Relaxed crystal structures

Hg2Si2Sb3P (C2), relaxed in r2SCAN+rVV10:
{"group": "C2", "cell": {"a": 13.002, "b": 6.162, "c": 6.094, "beta": 116.36}, "sites": [["Hg", "4c", 0.1172, 0, 0.8417], ["Si", "4c", 0.1172, 0.5405, 0.3846], ["Sb", "2a", 0, 0.3047, 0], ["Sb", "4c", 0.2506, 0.281, 0.7251], ["P", "2b", 0, 0.7349, 0.5]]}

Cd2Ge2Sb3P (C2), relaxed in r2SCANh:
{"group": "C2", "cell": {"a": 13.265, "b": 6.271, "c": 6.179, "beta": 116.4}, "sites": [["Cd", "4c", 0.1153, 0, 0.8445], ["Ge", "4c", 0.1192, 0.5387, 0.3864], ["Sb", "2a", 0, 0.3013, 0], ["Sb", "4c", 0.2497, 0.2766, 0.7325], ["P", "2b", 0, 0.7405, 0.5]]}
